Relaxed structures from a DFT study of these cases:
- the reaction O-H* + Ru(EtCp)2 → O-Ru(EtCp)* + EtCpH (Ru(EtCp)2 = bis(ethylcyclopentadienyl)ruthenium) at a full inhibitor layer of butanethiol (bound by BuSH + OH* → C4H9S* + H2O; 3.0 per nm²), less one molecule per cell, on hydroxylated monoclinic ZrO2(-111), with 4.5 bridging OH per nm²
- bis(ethylcyclopentadienyl)ruthenium adsorbed on a full inhibitor layer of butanethiol (bound by BuSH + OH* → C4H9S* + H2O; 3.0 per nm²), less one molecule per cell, on hydroxylated monoclinic ZrO2(-111), with 4.5 bridging OH per nm²
- the reaction [C4H9S]* + Ru(EtCp)2 → EtCp* + [C4H9S]Ru(EtCp)* (Ru(EtCp)2 = bis(ethylcyclopentadienyl)ruthenium) at a full inhibitor layer of butanethiol (bound by BuSH + OH* → C4H9S* + H2O; 3.0 per nm²), less one molecule per cell, on hydroxylated monoclinic ZrO2(-111), with 4.5 bridging OH per nm²
- the reaction [C4H9S]* + Ru(EtCp)2 → EtCp* + [C4H9S]Ru(EtCp) (Ru(EtCp)2 = bis(ethylcyclopentadienyl)ruthenium) at a full inhibitor layer of butanethiol (bound by BuSH + OH* → C4H9S* + H2O; 3.0 per nm²) on hydroxylated monoclinic ZrO2(-111), with 4.5 bridging OH per nm²
- the reaction O-H* + Ru(EtCp)2 → O-Ru(EtCp)* + EtCpH (Ru(EtCp)2 = bis(ethylcyclopentadienyl)ruthenium) at a full inhibitor layer of butanethiol (bound by BuSH + OH* → C4H9S* + H2O; 3.0 per nm²) on hydroxylated monoclinic ZrO2(-111), with 4.5 bridging OH per nm²
- bis(ethylcyclopentadienyl)ruthenium adsorbed on a full inhibitor layer of butanethiol (bound by BuSH + OH* → C4H9S* + H2O; 3.0 per nm²) on hydroxylated monoclinic ZrO2(-111), with 4.5 bridging OH per nm²

They can include metastable forms and reference structures, such as a clean host or a free molecule. Learned potentials proposed many of the starting structures, and made any amorphous part.

A slab (C26H54O75RuS3Zr36), relaxed in r2SCAN+rVV10 with the first 45 atoms held:
195
Lattice="11.9703 0 0 -4.9808 11.1149 0 0 0 32.5" pbc="T T F"
H 0.136 2.003 6.001
H 6.455 5.707 6.001
H 0.808 9.414 6
H 7.439 2.711 6.131
H 1.79 6.416 6.131
H -3.862 10.115 6.135
O -0.314 2.757 6.399
O 6.005 6.461 6.4
O 0.357 10.167 6.4
O 7.946 3.331 6.665
O 2.297 7.037 6.664
O -3.355 10.739 6.665
O 10.665 0.424 7.316
O 5.014 4.129 7.315
O -0.636 7.834 7.316
O 4.149 0.677 7.63
O 8.146 0.699 7.563
Zr 9.684 2.355 7.648
O -1.501 4.382 7.631
O 2.496 4.404 7.561
Zr 4.033 6.059 7.648
O -3.155 8.109 7.562
O 4.819 8.087 7.63
Zr -1.617 9.764 7.648
Zr 3.741 2.632 8.046
Zr -1.91 6.337 8.046
Zr 4.411 10.042 8.046
Zr 6.226 0.108 8.101
Zr 0.575 3.813 8.1
Zr 6.894 7.518 8.101
O 1.751 2.014 8.175
O 8.07 5.719 8.178
O 2.42 9.424 8.178
Zr 0.501 0.4 8.405
Zr 6.821 4.106 8.405
Zr 1.17 7.811 8.405
O 5.89 2.14 8.743
O 0.24 5.845 8.743
O 6.559 9.55 8.743
O -0.659 2.231 9.026
O 5.661 5.936 9.027
O 0.01 9.641 9.027
O 8.57 3.07 9.241
O 2.919 6.775 9.241
O -2.731 10.48 9.241
O 3.8 3.005 9.991
O -1.854 6.712 9.979
O 4.456 10.403 9.989
O 6.682 0.189 10.322
O 1.032 3.888 10.315
O 7.342 7.599 10.31
O 0.241 0.314 10.539
O 6.562 4.015 10.546
O 0.917 7.726 10.541
Zr -0.091 5.735 10.843
Zr 6.225 9.438 10.842
Zr 5.556 2.033 10.854
O 4.249 0.467 11.041
O -1.398 4.168 11.058
O 4.919 7.869 11.07
Zr -0.275 2.324 11.167
Zr 6.049 6.034 11.18
Zr 0.392 9.741 11.167
Zr 8.622 3.55 11.259
Zr 2.973 7.248 11.279
Zr -2.682 10.964 11.263
O 9.727 1.725 11.396
O 4.093 5.428 11.428
O -1.561 9.15 11.41
Zr 8.421 0.154 11.585
Zr 2.776 3.852 11.578
Zr -2.876 7.574 11.564
O 1.798 1.859 11.887
O 8.123 5.57 11.866
O 2.451 9.258 11.905
O 7.293 1.995 12.116
O 1.654 5.696 12.088
O -4.003 9.41 12.082
O -1.089 6.662 12.402
O 5.218 10.335 12.429
O 4.56 2.914 12.462
O -0.235 2.714 13.18
O 6.115 6.464 13.203
O 0.448 10.226 13.192
O 8.949 3.644 13.441
O 3.295 7.336 13.504
O -2.344 11.059 13.456
O 8.066 0.037 13.678
O 2.441 3.74 13.669
O -3.194 7.454 13.654
Zr 7.857 5.463 14.032
Zr 1.51 1.759 14.052
Zr 2.178 9.167 14.054
Zr 7.727 2.058 14.309
Zr 2.064 5.732 14.308
Zr -3.543 9.459 14.315
O 0.262 0.171 14.377
Zr 4.561 3.309 14.412
O 6.569 3.868 14.363
Zr -1.084 6.975 14.355
O 0.934 7.564 14.407
Zr 5.242 10.688 14.37
O 0.079 5.145 14.514
Zr -1.305 3.578 14.745
O 6.458 8.909 14.701
O 5.804 1.486 14.827
O 9.788 1.534 14.757
Zr 5.089 7.333 14.808
O -1.463 8.973 14.764
Zr -0.633 10.987 14.768
O 4.06 5.281 14.921
O 3.322 1.775 15.128
O -2.329 5.474 15.115
O 3.97 9.187 15.117
O 0.455 2.701 15.738
O 6.861 6.372 15.652
O 1.063 10.015 15.767
H 0.979 3.376 16.202
H 1.581 10.613 16.318
H 3.551 7.138 16.469
H 6.931 6.231 16.598
S 8.861 2.869 16.692
H -0.263 6.983 16.744
S -2.73 10.155 16.685
H 0.288 0.427 16.955
S 1.741 5.751 17.016
H 5.24 4.964 17.095
H -0.639 5.279 17.112
C 4.422 7.069 17.148
H 8.499 5.143 17.387
C -0.01 6.128 17.392
H 2.854 2.333 17.591
H 4.158 9.868 17.597
C -4.001 11.056 17.645
C 4.76 5.733 17.684
H 2.573 9.166 17.721
C 8.277 4.168 17.834
H 7.194 4.081 17.96
H 6.783 9.293 18.046
H 1.476 0.727 18.215
C 3.536 9.241 18.245
C 4.138 7.876 18.296
C 2.757 2.827 18.549
H -0.097 8.664 18.494
C 7.249 10.115 18.605
H 0.563 3.293 18.68
Ru 3.019 4.9 18.836
C -0.301 6.554 18.82
H -1.392 6.581 18.935
H 10.069 4.157 19.009
C 1.539 3.313 19.145
C 4.927 5.861 19.091
H 1.36 7.871 19.086
H 6.432 10.678 19.077
C 8.992 4.035 19.174
C 0.274 7.909 19.199
H -3.018 8.962 19.208
H 4.846 2.775 19.368
C 3.808 3.048 19.503
H 0.075 5.788 19.507
C 4.394 7.139 19.458
H 2.916 10.909 19.471
H 8.861 3.017 19.557
C 3.352 9.916 19.596
H 5.569 5.256 19.715
C -3.807 9.551 19.687
H 8.526 6.051 19.785
H 4.308 10.034 20.109
C 8.519 5.043 20.216
H 6.915 7.862 20.216
H 2.693 9.338 20.247
H -3.301 10.382 20.193
C 1.85 3.871 20.408
H 7.475 4.834 20.471
H 4.328 7.513 20.471
C 3.261 3.718 20.645
C -0.089 8.296 20.625
C 7.422 8.697 20.704
H -1.173 8.299 20.769
H 0.28 9.292 20.879
H 1.15 4.334 21.088
H 6.658 9.279 21.228
H -1.57 5.285 21.262
H 0.34 7.589 21.342
C 9.364 5.017 21.482
H 8.101 8.287 21.456
H 5.027 4.276 21.689
H 9.366 4.02 21.93
C 3.976 4.067 21.908
H 8.99 5.719 22.229
H 3.552 4.988 22.32
H 4.315 2.019 22.546
C 3.884 2.941 22.941
H 2.844 2.736 23.2
H 4.418 3.204 23.855

A slab (C15H36O75S2Zr36), relaxed in r2SCAN+rVV10 with the first 45 atoms held:
164
Lattice="11.9703 0 0 -4.9808 11.1149 0 0 0 32.5" pbc="T T F"
H 0.136 2.003 6.001
H 6.455 5.707 6.001
H 0.808 9.414 6
H 7.439 2.711 6.131
H 1.79 6.416 6.131
H -3.862 10.115 6.135
O -0.314 2.757 6.399
O 6.005 6.461 6.4
O 0.357 10.167 6.4
O 7.946 3.331 6.665
O 2.297 7.037 6.664
O -3.355 10.739 6.665
O 10.665 0.424 7.316
O 5.014 4.129 7.315
O -0.636 7.834 7.316
O 4.149 0.677 7.63
O 8.146 0.699 7.563
Zr 9.684 2.355 7.648
O -1.501 4.382 7.631
O 2.496 4.404 7.561
Zr 4.033 6.059 7.648
O -3.155 8.109 7.562
O 4.819 8.087 7.63
Zr -1.617 9.764 7.648
Zr 3.741 2.632 8.046
Zr -1.91 6.337 8.046
Zr 4.411 10.042 8.046
Zr 6.226 0.108 8.101
Zr 0.575 3.813 8.1
Zr 6.894 7.518 8.101
O 1.751 2.014 8.175
O 8.07 5.719 8.178
O 2.42 9.424 8.178
Zr 0.501 0.4 8.405
Zr 6.821 4.106 8.405
Zr 1.17 7.811 8.405
O 5.89 2.14 8.743
O 0.24 5.845 8.743
O 6.559 9.55 8.743
O -0.659 2.231 9.026
O 5.661 5.936 9.027
O 0.01 9.641 9.027
O 8.57 3.07 9.241
O 2.919 6.775 9.241
O -2.731 10.48 9.241
O 3.805 2.988 9.99
O -1.858 6.701 9.99
O 4.458 10.404 9.988
O 6.682 0.195 10.324
O 1.027 3.893 10.309
O 7.345 7.602 10.324
O 0.238 0.31 10.539
O 6.56 4.016 10.546
O 0.914 7.719 10.542
Zr -0.109 5.735 10.835
Zr 6.228 9.445 10.847
Zr 5.564 2.029 10.858
O 4.253 0.466 11.057
O -1.406 4.172 11.051
O 4.922 7.87 11.065
Zr -0.281 2.326 11.167
Zr 6.045 6.032 11.191
Zr 0.389 9.739 11.168
Zr 8.615 3.559 11.271
Zr 2.983 7.261 11.264
Zr -2.68 10.957 11.265
O 9.728 1.735 11.403
O 4.077 5.424 11.414
O -1.566 9.137 11.397
Zr 8.426 0.157 11.59
Zr 2.782 3.83 11.553
Zr -2.878 7.566 11.587
O 1.792 1.851 11.87
O 8.107 5.573 11.883
O 2.451 9.264 11.885
O 7.295 2.001 12.121
O 1.642 5.685 12.09
O -3.999 9.413 12.1
O -1.067 6.645 12.444
O 5.22 10.345 12.425
O 4.575 2.929 12.465
O -0.206 2.779 13.17
O 6.058 6.412 13.22
O 0.422 10.159 13.197
O 8.926 3.658 13.457
O 3.277 7.323 13.456
O -2.349 11.062 13.452
O 2.447 3.722 13.63
O 8.046 0.034 13.67
O -3.223 7.449 13.658
Zr 1.506 1.755 14.045
Zr 2.159 9.16 14.036
Zr 7.818 5.483 14.071
Zr 2.049 5.717 14.176
Zr 7.728 2.06 14.311
Zr -3.56 9.466 14.313
O 0.26 0.159 14.383
Zr 4.552 3.316 14.422
O 6.557 3.866 14.417
Zr -1.075 6.976 14.399
Zr 5.23 10.672 14.38
O 0.966 7.533 14.512
O 9.786 1.528 14.696
O 0.145 5.152 14.716
O 6.449 8.886 14.653
O 5.785 1.492 14.793
Zr -1.31 3.586 14.757
O -1.502 8.941 14.759
Zr -0.637 11.003 14.788
Zr 5.048 7.32 14.851
O 3.916 5.298 15.02
O 3.946 9.159 15.05
O 3.319 1.791 15.109
O -2.326 5.484 15.104
O 0.406 2.63 15.714
O 6.79 6.375 15.677
O 1.076 10.025 15.737
H 0.204 2.021 16.431
H 1.555 10.5 16.423
S 8.991 2.847 16.703
H 6.753 6.314 16.656
S -2.492 10.308 16.656
H 5.931 10.342 16.841
H 3.365 7.661 17.007
H 8.026 4.986 17.196
H 4.195 10.208 17.182
H 2.12 1.476 17.318
C 4.399 7.451 17.277
H -1.343 4.99 17.41
H 0.695 0.45 17.635
C 5.184 9.963 17.576
C 1.785 0.511 17.706
C 5.316 8.476 17.73
C 8.626 4.282 17.764
H 4.316 5.268 17.752
C 4.818 6.218 17.87
H -2.847 6.935 17.924
H -0.36 7.187 18.12
C -2.061 4.963 18.238
C 6.304 7.84 18.471
H 8.024 3.938 18.607
C 5.998 6.452 18.562
H 10.272 0.696 18.71
C -2.296 6.397 18.704
H -0.724 10.92 18.747
H 7.165 8.321 18.917
C 5.395 10.736 18.877
H 4.01 1.522 19.028
H -1.59 4.369 19.029
C -0.999 7.134 19.009
H 6.574 5.717 19.104
C 2.219 0.341 19.158
H -1.191 8.16 19.328
H 6.38 10.54 19.302
C 3.717 0.523 19.373
H -3.063 10.463 19.511
H 9.024 6.4 19.586
H 4.654 10.427 19.617
H 1.672 1.071 19.767
H -0.427 6.633 19.794
C 4.118 0.337 20.83
H 5.192 0.457 20.97
H -1.133 10.453 21.181
H 3.613 1.06 21.474

A molecule (C11H18RuS), relaxed in r2SCAN+rVV10:
31
C11H18RuS
C -2.955 0.951 -0.065
C -1.619 0.787 -0.777
C -1.594 1.302 -2.214
C -0.188 1.603 -2.693
S 1.019 0.257 -2.34
H -3.211 2.008 0.029
H -3.755 0.462 -0.626
H -2.928 0.516 0.934
H -1.489 -0.351 -0.807
H -0.829 1.279 -0.185
H -2.066 0.563 -2.869
H -2.194 2.217 -2.276
H 0.191 2.503 -2.199
H -0.168 1.783 -3.768
Ru 0.291 -0.755 -0.483
C 1.94 -1.958 0.026
C 1.573 -1.155 1.166
C 2.458 -0.166 1.853
C 1.722 1.036 2.431
C 0.249 -1.547 1.56
C -0.221 -2.536 0.655
C 0.817 -2.783 -0.31
H 2.888 -1.923 -0.489
H 2.994 -0.687 2.656
H 3.217 0.169 1.142
H 0.994 0.736 3.187
H 1.189 1.571 1.642
H 2.421 1.727 2.902
H -0.316 -1.119 2.374
H -1.192 -3.006 0.67
H 0.764 -3.485 -1.128
